Relaxed structures from a DFT study of these cases:
- tetrakis(ethylmethylamido)hafnium adsorbed on bare Pt(111)
- the reaction Hf(NEtMe)4 → Hf(NEtMe)3* + NEtMe* (Hf(NEtMe)4 = tetrakis(ethylmethylamido)hafnium) on bare Pt(111)
- the reaction Hf(NEtMe)4 → C12H31HfN4* + H* (by C-H scission; Hf(NEtMe)4 = tetrakis(ethylmethylamido)hafnium) on bare Pt(111)

They can include metastable forms and reference structures, such as a clean host or a free molecule. Learned potentials proposed many of the starting structures, and made any amorphous part.

A slab (C12H32HfN4Pt64), relaxed in r2SCAN+rVV10 with the first 32 atoms held:
113
Lattice="11.1024 0 0 -5.5512 9.615 0 0 0 30" pbc="T T F"
Pt 0 1.602 6
Pt 2.776 1.602 6
Pt 5.551 1.602 6
Pt 8.327 1.602 6
Pt -1.388 4.006 6
Pt 1.388 4.006 6
Pt 4.163 4.006 6
Pt 6.939 4.006 6
Pt -2.776 6.41 6
Pt 0 6.41 6
Pt 2.776 6.41 6
Pt 5.551 6.41 6
Pt -4.163 8.814 6
Pt -1.388 8.814 6
Pt 1.388 8.814 6
Pt 4.163 8.814 6
Pt 1.388 0.801 8.266
Pt 4.163 0.801 8.266
Pt 6.939 0.801 8.266
Pt 9.715 0.801 8.266
Pt 0 3.205 8.266
Pt 2.776 3.205 8.266
Pt 5.551 3.205 8.266
Pt 8.327 3.205 8.266
Pt -1.388 5.609 8.266
Pt 1.388 5.609 8.266
Pt 4.163 5.609 8.266
Pt 6.939 5.609 8.266
Pt -2.776 8.012 8.266
Pt 0 8.012 8.266
Pt 2.776 8.012 8.266
Pt 5.551 8.012 8.266
Pt -1.388 2.415 10.494
Pt 1.377 2.395 10.47
Pt 4.163 2.39 10.482
Pt 6.95 2.394 10.472
Pt 2.767 4.813 10.481
Pt 5.561 4.81 10.481
Pt -2.755 4.852 10.544
Pt -0.021 4.854 10.544
Pt -4.111 7.205 10.542
Pt 1.337 7.208 10.543
Pt 4.164 7.224 10.47
Pt -5.54 9.607 10.492
Pt -2.746 9.573 10.547
Pt -0.032 9.573 10.544
Pt 2.767 9.61 10.492
Pt -1.389 7.213 10.887
Pt 2.758 1.62 12.735
Pt 5.568 1.621 12.734
Pt 1.4 3.972 12.728
Pt 6.927 3.972 12.734
Pt 2.809 6.41 12.731
Pt 5.521 6.413 12.727
Pt -0.006 1.593 12.79
Pt 8.334 1.599 12.794
Pt -1.386 3.952 12.787
Pt 4.163 4 12.757
Pt -4.21 8.831 12.789
Pt 1.43 8.846 12.785
Pt 4.161 8.82 12.79
Pt -2.848 6.368 13.118
Pt 0.061 6.373 13.111
Pt -1.381 8.871 13.138
H 5.13 5.646 15.044
H 2.567 6.563 15.069
H 6.184 0.175 15.198
H 2.843 1.421 15.154
H 5.039 2.424 15.158
H 7.098 4.158 15.204
H 1.587 4.34 15.17
N -3.206 6.125 15.238
N 0.508 6.159 15.238
H 6.562 7.742 15.244
H -0.161 4.152 15.318
H 1.563 7.969 15.3
N -1.418 9.35 15.289
H -3.523 9.491 15.323
H -2.263 4.238 15.383
Hf -1.367 7.21 15.398
C 0.683 4.76 15.643
C 1.7 6.94 15.644
C 2.9 0.441 15.653
C 7.908 4.727 15.68
C 5.348 0.389 15.869
C 6.751 6.855 15.855
C 5.454 6.079 16
C 5.278 1.891 16.086
H 4.677 6.774 16.321
H 6.264 2.229 16.413
H 2.838 0.607 16.734
H 0.796 4.684 16.729
H 5.522 5.277 16.737
H 7.785 4.677 16.768
H 0.009 9.516 16.832
H 4.551 2.174 16.85
H -4.02 7.185 16.851
C 2.011 6.916 17.135
H 2.754 7.688 17.346
H -1.216 5.115 17.386
H 2.429 5.961 17.458
N -1.405 7.218 17.489
H 1.119 7.134 17.721
H -1.901 9.179 17.977
C -1.3 5.915 18.123
C -1.716 8.232 18.481
H -2.189 5.695 18.737
H -0.423 5.824 18.779
H -2.657 7.968 18.996
H 0.297 8.794 19.087
C -0.641 8.468 19.543
H -0.439 7.574 20.133
H -0.969 9.249 20.233

A slab (C12H32HfN4Pt64), relaxed in r2SCAN+rVV10 with the first 32 atoms held:
113
Lattice="11.1024 0 0 -5.5512 9.615 0 0 0 30" pbc="T T F"
Pt 0 1.602 6
Pt 2.776 1.602 6
Pt 5.551 1.602 6
Pt 8.327 1.602 6
Pt -1.388 4.006 6
Pt 1.388 4.006 6
Pt 4.163 4.006 6
Pt 6.939 4.006 6
Pt -2.776 6.41 6
Pt 0 6.41 6
Pt 2.776 6.41 6
Pt 5.551 6.41 6
Pt -4.163 8.814 6
Pt -1.388 8.814 6
Pt 1.388 8.814 6
Pt 4.163 8.814 6
Pt 1.388 0.801 8.266
Pt 4.163 0.801 8.266
Pt 6.939 0.801 8.266
Pt 9.715 0.801 8.266
Pt 0 3.205 8.266
Pt 2.776 3.205 8.266
Pt 5.551 3.205 8.266
Pt 8.327 3.205 8.266
Pt -1.388 5.609 8.266
Pt 1.388 5.609 8.266
Pt 4.163 5.609 8.266
Pt 6.939 5.609 8.266
Pt -2.776 8.012 8.266
Pt 0 8.012 8.266
Pt 2.776 8.012 8.266
Pt 5.551 8.012 8.266
Pt -1.39 2.413 10.488
Pt 1.387 2.403 10.495
Pt 4.165 2.414 10.49
Pt 6.939 2.455 10.519
Pt -0.008 4.802 10.488
Pt 2.787 4.801 10.491
Pt -1.436 7.183 10.526
Pt 1.386 7.21 10.468
Pt 4.208 7.179 10.522
Pt -5.542 9.606 10.489
Pt -2.786 9.607 10.49
Pt -0.001 9.611 10.466
Pt 2.774 9.61 10.465
Pt 5.587 4.824 10.682
Pt 8.298 4.827 10.672
Pt 6.939 7.171 10.676
Pt 5.533 1.563 12.728
Pt 8.341 1.562 12.725
Pt 0.031 6.406 12.733
Pt 2.735 6.408 12.735
Pt -1.371 8.836 12.734
Pt 4.144 8.836 12.727
Pt 0.005 1.602 12.784
Pt 2.765 1.6 12.784
Pt -1.34 3.984 12.792
Pt 1.389 3.994 12.788
Pt 4.118 3.973 12.801
Pt 1.384 8.806 12.772
Pt -4.17 8.855 12.797
Pt 6.933 3.909 13.079
Pt -2.698 6.441 13.104
Pt 5.459 6.456 13.087
H 8.371 1.858 15.064
H -1.521 8.669 15.123
H 3.26 8.764 15.073
H 5.977 1.593 15.161
N 6.997 3.445 15.22
H 9.093 3.434 15.25
H -0.91 5.158 15.179
H 2.997 6.318 15.203
N 5.099 6.635 15.213
H 0.448 7.289 15.18
H 5.799 8.613 15.211
H 4.927 3.003 15.319
N -2.33 6.705 15.271
H -3.265 8.596 15.314
H 3.958 4.861 15.372
Hf 6.955 5.59 15.365
C 5.883 2.584 15.634
C 8.275 2.811 15.62
C -2.334 8.127 15.632
C 3.907 5.912 15.669
C 5.15 7.992 15.834
C -1.157 5.981 15.856
C 3.821 8.705 16.015
C 0.102 6.797 16.097
H 9.577 0.111 16.336
H 0.889 6.111 16.417
H 5.886 2.449 16.719
H -2.207 8.265 16.71
H -1.483 5.542 16.81
H 3.814 5.994 16.757
H 5.627 7.872 16.819
H 3.187 8.23 16.767
H -0.029 7.552 16.875
C 8.437 2.562 17.113
H 9.474 2.279 17.303
H 5.221 4.378 17.381
H 7.804 1.75 17.474
N 6.93 5.62 17.46
H 8.219 3.464 17.683
H -2.759 7.072 17.936
C 5.881 4.852 18.108
C -3.464 6.419 18.446
H 6.268 4.046 18.748
H 5.25 5.495 18.744
H 6.923 7.084 18.964
H -1.92 5.01 19.052
C -2.693 5.633 19.507
H 7.758 4.987 20.097
H -2.205 6.324 20.197

A slab (C12H32HfN4Pt64), relaxed in r2SCAN+rVV10 with the first 32 atoms held:
113
Lattice="11.1024 0 0 -5.5512 9.615 0 0 0 30" pbc="T T F"
Pt 0 1.602 6
Pt 2.776 1.602 6
Pt 5.551 1.602 6
Pt 8.327 1.602 6
Pt -1.388 4.006 6
Pt 1.388 4.006 6
Pt 4.163 4.006 6
Pt 6.939 4.006 6
Pt -2.776 6.41 6
Pt 0 6.41 6
Pt 2.776 6.41 6
Pt 5.551 6.41 6
Pt -4.163 8.814 6
Pt -1.388 8.814 6
Pt 1.388 8.814 6
Pt 4.163 8.814 6
Pt 1.388 0.801 8.266
Pt 4.163 0.801 8.266
Pt 6.939 0.801 8.266
Pt 9.715 0.801 8.266
Pt 0 3.205 8.266
Pt 2.776 3.205 8.266
Pt 5.551 3.205 8.266
Pt 8.327 3.205 8.266
Pt -1.388 5.609 8.266
Pt 1.388 5.609 8.266
Pt 4.163 5.609 8.266
Pt 6.939 5.609 8.266
Pt -2.776 8.012 8.266
Pt 0 8.012 8.266
Pt 2.776 8.012 8.266
Pt 5.551 8.012 8.266
Pt 8.318 0.001 10.488
Pt -1.393 2.438 10.547
Pt 1.389 2.397 10.49
Pt 4.165 2.403 10.502
Pt 6.934 2.395 10.5
Pt -0.023 4.815 10.547
Pt 2.777 4.808 10.49
Pt 5.561 4.802 10.495
Pt -4.151 7.191 10.502
Pt 1.372 7.199 10.505
Pt 4.163 7.21 10.5
Pt 5.551 9.612 10.483
Pt -2.751 4.805 10.569
Pt -1.391 7.223 10.584
Pt -2.755 9.592 10.551
Pt -0.031 9.592 10.564
Pt 1.417 4.013 12.745
Pt -4.207 8.792 12.749
Pt -0.002 1.585 12.758
Pt 2.774 1.608 12.774
Pt 5.549 1.606 12.785
Pt 8.314 1.582 12.778
Pt 4.165 4.005 12.793
Pt 6.913 4.001 12.786
Pt 2.775 6.408 12.779
Pt 5.537 6.395 12.784
Pt 1.409 8.802 12.772
Pt 4.15 8.805 12.787
Pt -2.808 6.397 12.878
Pt 0.019 6.414 12.872
Pt -1.386 4.007 13.005
Pt -1.415 8.8 13.052
H -4.076 8.399 14.891
H 0.858 4.029 15.029
H 8.859 2.152 15.121
N -1.253 4.014 15.11
H 6.773 5.349 15.208
H 1.648 7.188 15.179
N -1.422 8.759 15.167
H 0.698 8.944 15.159
H 3.156 0.997 15.293
H 0.139 2.415 15.257
Hf -1.393 6.363 15.306
H 5.385 0.846 15.426
H 7.828 3.546 15.414
H 0.958 0.365 15.49
C 0.052 3.48 15.523
C -0.172 9.382 15.643
C 8.802 3.119 15.656
C -3.924 9.144 15.692
C 3.064 0.002 15.76
H 2.609 4.959 15.772
H 3.679 6.316 16.074
H 6.075 6.687 16.08
C 6.736 5.813 16.201
C 1.618 6.85 16.221
C 2.748 5.842 16.398
N -3.021 6.262 16.549
N 0.268 6.378 16.513
H 0.185 3.593 16.602
H -4.25 8.661 16.61
H 5.152 4.473 16.74
H -0.088 9.235 16.728
H 3.343 0.136 16.815
H 1.84 7.731 16.847
C 8.916 2.841 17.151
C 6.074 4.852 17.184
H 9.797 2.247 17.393
H 6.711 4.002 17.414
H 2.88 5.526 17.435
H 8.041 2.266 17.46
H -2.163 3.765 17.731
C 0.161 5.908 17.883
C -2.962 6.824 17.889
H -2.062 7.43 18.025
H 0.874 5.103 18.097
H 5.811 5.345 18.123
H -0.833 5.511 18.089
H -3.825 7.472 18.088
H 0.357 6.716 18.607
H -2.962 6.052 18.672

A slab (C12H32HfN4Pt64), relaxed in r2SCAN+rVV10 with the first 32 atoms held:
113
Lattice="11.1024 0 0 -5.5512 9.615 0 0 0 30" pbc="T T F"
Pt 0 1.602 6
Pt 2.776 1.602 6
Pt 5.551 1.602 6
Pt 8.327 1.602 6
Pt -1.388 4.006 6
Pt 1.388 4.006 6
Pt 4.163 4.006 6
Pt 6.939 4.006 6
Pt -2.776 6.41 6
Pt 0 6.41 6
Pt 2.776 6.41 6
Pt 5.551 6.41 6
Pt -4.163 8.814 6
Pt -1.388 8.814 6
Pt 1.388 8.814 6
Pt 4.163 8.814 6
Pt 1.388 0.801 8.266
Pt 4.163 0.801 8.266
Pt 6.939 0.801 8.266
Pt 9.715 0.801 8.266
Pt 0 3.205 8.266
Pt 2.776 3.205 8.266
Pt 5.551 3.205 8.266
Pt 8.327 3.205 8.266
Pt -1.388 5.609 8.266
Pt 1.388 5.609 8.266
Pt 4.163 5.609 8.266
Pt 6.939 5.609 8.266
Pt -2.776 8.012 8.266
Pt 0 8.012 8.266
Pt 2.776 8.012 8.266
Pt 5.551 8.012 8.266
Pt 1.364 2.371 10.531
Pt 4.156 2.409 10.493
Pt 6.94 2.419 10.51
Pt 0.001 4.791 10.485
Pt 2.817 4.807 10.472
Pt 8.32 4.787 10.545
Pt -4.163 7.22 10.51
Pt -1.392 7.2 10.493
Pt 1.403 7.181 10.485
Pt -2.797 9.606 10.503
Pt -0.013 9.612 10.473
Pt 2.788 9.592 10.497
Pt -1.376 2.382 10.553
Pt 5.604 4.795 10.585
Pt 4.199 7.245 10.562
Pt 11.065 0.021 10.71
Pt 8.261 1.53 12.749
Pt 1.46 4.034 12.717
Pt 1.336 8.767 12.699
Pt 2.836 1.588 12.767
Pt 5.54 1.57 12.759
Pt -1.345 3.994 12.788
Pt 4.21 4.003 12.806
Pt -2.75 6.396 12.782
Pt 0.009 6.384 12.769
Pt 2.816 6.386 12.776
Pt 5.591 6.399 12.815
Pt -4.122 8.78 12.84
Pt -1.39 8.784 12.79
Pt 0.094 1.648 13.068
Pt 7.039 3.925 13.055
Pt 4.124 8.835 13.052
H 3.007 1.819 15.067
N 7.51 3.443 15.078
H 1.448 3.814 15.059
H 2.183 7.5 15.123
N 3.676 9.019 15.136
H 1.542 9.153 15.076
Hf 9.19 1.697 15.181
N 0.215 2.073 15.227
H -2.252 5.041 15.211
H 6.526 6.049 15.182
H -0.267 4.142 15.287
H 1.11 0.197 15.418
H 6.002 1.987 15.352
H 5.636 8.333 15.441
H 5.428 3.641 15.519
H 4.413 7.098 15.492
C 2.335 8.521 15.5
C 0.54 3.465 15.579
C 6.274 2.98 15.732
C 8.028 4.63 15.806
C 4.643 8.119 15.825
C 1.134 1.147 15.947
C 2.584 1.586 16.058
C 7.031 5.735 16.103
H 3.165 0.755 16.465
H -3.537 6.602 16.5
H 2.228 8.507 16.586
H 2.725 2.455 16.702
H 0.721 3.545 16.657
H 6.426 2.936 16.815
H 8.439 4.266 16.757
H 6.277 5.432 16.832
H 0.725 0.992 16.955
H 6.925 0.694 17.228
N 8.791 1.69 17.242
C 4.628 8.187 17.348
H -0.837 3.121 17.641
H 5.541 7.725 17.73
H 4.591 9.219 17.691
H 3.783 7.65 17.781
C 7.68 1.052 17.927
C 9.527 2.528 18.183
H 7.993 0.194 18.54
H 7.179 1.761 18.603
H 8.83 3.258 18.633
H -0.082 1.138 18.962
C -0.869 1.8 19.327
H 9.537 1.204 19.918
H -0.408 2.53 19.996

A slab (C12H32HfN4Pt64), relaxed in r2SCAN+rVV10 with the first 32 atoms held:
113
Lattice="11.1024 0 0 -5.5512 9.615 0 0 0 30" pbc="T T F"
Pt 0 1.602 6
Pt 2.776 1.602 6
Pt 5.551 1.602 6
Pt 8.327 1.602 6
Pt -1.388 4.006 6
Pt 1.388 4.006 6
Pt 4.163 4.006 6
Pt 6.939 4.006 6
Pt -2.776 6.41 6
Pt 0 6.41 6
Pt 2.776 6.41 6
Pt 5.551 6.41 6
Pt -4.163 8.814 6
Pt -1.388 8.814 6
Pt 1.388 8.814 6
Pt 4.163 8.814 6
Pt 1.388 0.801 8.266
Pt 4.163 0.801 8.266
Pt 6.939 0.801 8.266
Pt 9.715 0.801 8.266
Pt 0 3.205 8.266
Pt 2.776 3.205 8.266
Pt 5.551 3.205 8.266
Pt 8.327 3.205 8.266
Pt -1.388 5.609 8.266
Pt 1.388 5.609 8.266
Pt 4.163 5.609 8.266
Pt 6.939 5.609 8.266
Pt -2.776 8.012 8.266
Pt 0 8.012 8.266
Pt 2.776 8.012 8.266
Pt 5.551 8.012 8.266
Pt 2.779 0 10.499
Pt 5.554 0.014 10.543
Pt -1.388 2.403 10.492
Pt 1.408 2.411 10.49
Pt 0.004 4.806 10.503
Pt 5.546 4.801 10.505
Pt 8.325 4.797 10.498
Pt -1.383 7.211 10.491
Pt 1.398 7.205 10.539
Pt 6.934 7.209 10.492
Pt 2.771 9.609 10.506
Pt 5.549 9.613 10.495
Pt 4.196 2.39 10.574
Pt 6.913 2.384 10.56
Pt 2.783 4.833 10.572
Pt 4.138 7.198 10.555
Pt 0.011 1.605 12.783
Pt 2.759 1.608 12.776
Pt 8.371 1.609 12.767
Pt -1.388 4.007 12.792
Pt 1.38 3.991 12.783
Pt 4.174 4.001 12.819
Pt 6.947 4.016 12.776
Pt -2.779 6.405 12.776
Pt -0.014 6.399 12.782
Pt 5.569 6.406 12.77
Pt -4.162 8.805 12.779
Pt -1.393 8.793 12.77
Pt 1.394 8.821 12.811
Pt 4.192 8.839 12.786
Pt 2.764 6.438 13.025
Pt 5.567 1.566 13.086
H 2.78 1.128 14.956
H -0.755 6.545 15.011
H 7.732 2.324 15.079
N 2.677 6.653 15.132
H 4.57 7.581 15.119
H 9.356 1.141 15.189
N 5.854 1.325 15.17
H 2.638 4.55 15.268
H 1.064 5.327 15.355
H 4.616 5.833 15.443
Hf 1.438 8.69 15.381
H 6.364 3.377 15.457
H -1.868 9.32 15.484
C 6.789 2.376 15.619
C 4.061 6.765 15.627
C 2.097 5.406 15.699
C 3.421 0.726 15.758
H -2.022 7.414 15.843
H 5.654 9.223 15.803
H 4.363 2.646 15.854
C 4.638 1.588 15.98
C -1.061 6.899 16.009
H 0.449 1.294 16.142
C 9.469 0.858 16.243
C -0.178 0.45 16.44
H -2.049 5.043 16.37
N -0.058 7.852 16.481
N 2.897 9.478 16.564
H 2.809 0.702 16.663
H 6.988 2.248 16.692
H 4.066 6.977 16.699
H 9.283 1.77 16.834
C -1.332 5.685 16.89
H 4.964 1.482 17.025
H -0.432 5.1 17.077
C 2.162 5.304 17.218
H 0.061 0.206 17.478
H 1.64 4.394 17.523
H 3.186 5.228 17.584
H 1.67 6.151 17.699
C -0.368 8.352 17.81
H -1.769 5.963 17.851
H -1.422 8.653 17.878
C 2.954 9.083 17.961
H 0.236 9.231 18.052
H 2.211 8.315 18.187
H 3.93 8.66 18.228
H 8.323 0.322 18.633
H -0.187 7.605 18.595

A slab (C12H32HfN4Pt64), relaxed in r2SCAN+rVV10 with the first 32 atoms held:
113
Lattice="11.1024 0 0 -5.5512 9.615 0 0 0 30" pbc="T T F"
Pt 0 1.602 6
Pt 2.776 1.602 6
Pt 5.551 1.602 6
Pt 8.327 1.602 6
Pt -1.388 4.006 6
Pt 1.388 4.006 6
Pt 4.163 4.006 6
Pt 6.939 4.006 6
Pt -2.776 6.41 6
Pt 0 6.41 6
Pt 2.776 6.41 6
Pt 5.551 6.41 6
Pt -4.163 8.814 6
Pt -1.388 8.814 6
Pt 1.388 8.814 6
Pt 4.163 8.814 6
Pt 1.388 0.801 8.266
Pt 4.163 0.801 8.266
Pt 6.939 0.801 8.266
Pt 9.715 0.801 8.266
Pt 0 3.205 8.266
Pt 2.776 3.205 8.266
Pt 5.551 3.205 8.266
Pt 8.327 3.205 8.266
Pt -1.388 5.609 8.266
Pt 1.388 5.609 8.266
Pt 4.163 5.609 8.266
Pt 6.939 5.609 8.266
Pt -2.776 8.012 8.266
Pt 0 8.012 8.266
Pt 2.776 8.012 8.266
Pt 5.551 8.012 8.266
Pt 5.563 0.032 10.541
Pt 1.389 2.383 10.488
Pt 9.695 2.393 10.493
Pt -0.019 4.788 10.498
Pt 2.776 4.768 10.483
Pt 8.296 4.78 10.505
Pt -1.408 7.196 10.492
Pt 1.359 7.198 10.476
Pt 4.163 7.192 10.53
Pt 6.917 7.179 10.525
Pt -2.766 9.612 10.474
Pt 5.536 9.602 10.509
Pt 4.203 2.403 10.574
Pt 6.916 2.401 10.572
Pt 5.531 4.856 10.633
Pt 2.814 9.568 10.584
Pt 2.664 6.325 12.704
Pt -4.108 8.818 12.687
Pt -0.024 1.592 12.776
Pt 2.737 1.584 12.784
Pt 8.326 1.583 12.785
Pt -1.434 3.976 12.792
Pt 1.333 3.958 12.773
Pt -2.802 6.359 12.79
Pt -0.056 6.354 12.799
Pt -1.405 8.746 12.769
Pt 1.337 8.738 12.777
Pt 4.08 3.963 12.885
Pt 6.915 3.994 12.886
Pt 4.118 8.777 12.913
Pt 5.534 1.521 13.035
Pt 5.456 6.35 13.044
N 4.836 7.702 14.559
H -4.32 8.505 14.732
H 2.97 6.763 14.903
H 7.704 1.307 15.19
N 5.61 1.39 15.2
H 8.44 3.507 15.244
Hf 5.424 3.557 15.204
H 2.357 4.732 15.152
H 3.532 1.04 15.333
H 1.363 9.358 15.288
C 5.922 8.266 15.389
H -1.017 9.187 15.395
H 10.675 0.651 15.502
C 3.781 7.233 15.467
H 1.52 2.428 15.555
C 4.463 0.621 15.716
C 6.873 0.776 15.67
H 0.357 3.676 15.986
H -2.269 5.023 16.039
H 3.358 8.078 16.018
H 6.266 7.463 16.052
C 8.303 4.068 16.174
C 2.41 4.299 16.155
H 4.194 6.501 16.17
C 5.545 9.51 16.173
C 1.322 3.239 16.262
N 3.765 3.811 16.359
N 6.889 4.283 16.449
H 0.897 0.311 16.624
H 4.445 0.659 16.81
H 2.202 5.113 16.872
H 8.804 3.506 16.974
H 4.838 9.303 16.977
C 7.06 0.794 17.182
H 1.229 2.824 17.268
H 8.061 0.424 17.412
H 7.237 6.102 17.421
H 6.986 1.813 17.569
C 6.699 5.156 17.6
H 6.344 0.159 17.704
C 3.964 3.314 17.714
H 5.638 5.41 17.678
H 4.988 2.954 17.852
H 3.295 2.478 17.951
H 3.792 4.102 18.464
H 8.252 4.403 18.934
C 7.177 4.587 18.935
H 6.672 3.647 19.169
H 6.963 5.294 19.739

A slab (C12H32HfN4Pt64), relaxed in r2SCAN+rVV10 with the first 32 atoms held:
113
Lattice="11.1024 0 0 -5.5512 9.615 0 0 0 30" pbc="T T F"
Pt 0 1.602 6
Pt 2.776 1.602 6
Pt 5.551 1.602 6
Pt 8.327 1.602 6
Pt -1.388 4.006 6
Pt 1.388 4.006 6
Pt 4.163 4.006 6
Pt 6.939 4.006 6
Pt -2.776 6.41 6
Pt 0 6.41 6
Pt 2.776 6.41 6
Pt 5.551 6.41 6
Pt -4.163 8.814 6
Pt -1.388 8.814 6
Pt 1.388 8.814 6
Pt 4.163 8.814 6
Pt 1.388 0.801 8.266
Pt 4.163 0.801 8.266
Pt 6.939 0.801 8.266
Pt 9.715 0.801 8.266
Pt 0 3.205 8.266
Pt 2.776 3.205 8.266
Pt 5.551 3.205 8.266
Pt 8.327 3.205 8.266
Pt -1.388 5.609 8.266
Pt 1.388 5.609 8.266
Pt 4.163 5.609 8.266
Pt 6.939 5.609 8.266
Pt -2.776 8.012 8.266
Pt 0 8.012 8.266
Pt 2.776 8.012 8.266
Pt 5.551 8.012 8.266
Pt 8.322 0.004 10.479
Pt -1.37 2.418 10.489
Pt 1.408 2.374 10.535
Pt 6.953 2.403 10.459
Pt -2.759 4.841 10.542
Pt 2.775 4.792 10.515
Pt 5.532 4.788 10.503
Pt -4.129 7.195 10.524
Pt 1.346 7.196 10.533
Pt 4.154 7.218 10.468
Pt -5.545 9.612 10.485
Pt -2.748 9.601 10.538
Pt -0.027 9.59 10.519
Pt 4.135 2.405 10.553
Pt 0 4.836 10.553
Pt -1.392 7.205 10.773
Pt 5.596 1.644 12.708
Pt 6.933 3.977 12.734
Pt 2.78 6.404 12.738
Pt 5.502 6.407 12.722
Pt -4.226 8.817 12.744
Pt 1.439 8.843 12.748
Pt -0.016 1.593 12.796
Pt 8.341 1.603 12.782
Pt -1.382 3.956 12.792
Pt 1.383 3.965 12.768
Pt 4.154 8.816 12.775
Pt 4.146 4 12.906
Pt 2.762 1.557 12.976
Pt -2.852 6.374 13.05
Pt -1.364 8.876 12.991
Pt 0.026 6.405 13.08
H 4.135 4.152 14.447
H 6.044 0.598 14.861
H 5.801 6.665 14.925
C 2.947 0.926 14.95
H 2.463 6.531 15.148
N -1.532 9.59 15.089
H 1.983 0.467 15.18
N -3.259 6.203 15.194
N 0.368 6.355 15.244
H 1.6 8.05 15.171
H 8.61 4.24 15.277
H 6.853 4.335 15.259
H 1.298 4.456 15.297
Hf -1.512 7.425 15.32
H -0.455 4.409 15.413
H -4.296 8.019 15.374
H 3.102 1.83 15.536
C 6.635 6.957 15.598
C 1.617 7.055 15.628
C 5.302 0.491 15.665
C 7.763 4.813 15.652
C 0.426 4.968 15.731
H 5.024 2.633 15.768
H 0.13 9.316 16.33
C 5.254 1.799 16.434
H 7.739 4.768 16.746
H 6.252 1.972 16.844
H 0.506 4.941 16.822
C 6.183 6.784 17.038
C 1.862 7.168 17.127
H 5.783 5.786 17.223
H 5.38 7.499 17.226
H 4.544 1.789 17.263
H 2.716 7.83 17.284
N -1.655 7.655 17.381
H 3.255 0.01 17.537
H -1.425 5.565 17.558
H 2.101 6.208 17.586
H 0.999 7.596 17.639
H 6.989 6.982 17.743
C -1.505 6.456 18.186
C -2.027 8.798 18.198
H -0.035 9.539 18.665
H -2.372 6.302 18.85
H -0.61 6.471 18.824
H -2.938 8.557 18.774
C -0.954 9.26 19.183
H 4.246 0.516 19.742
H -0.712 8.482 19.908
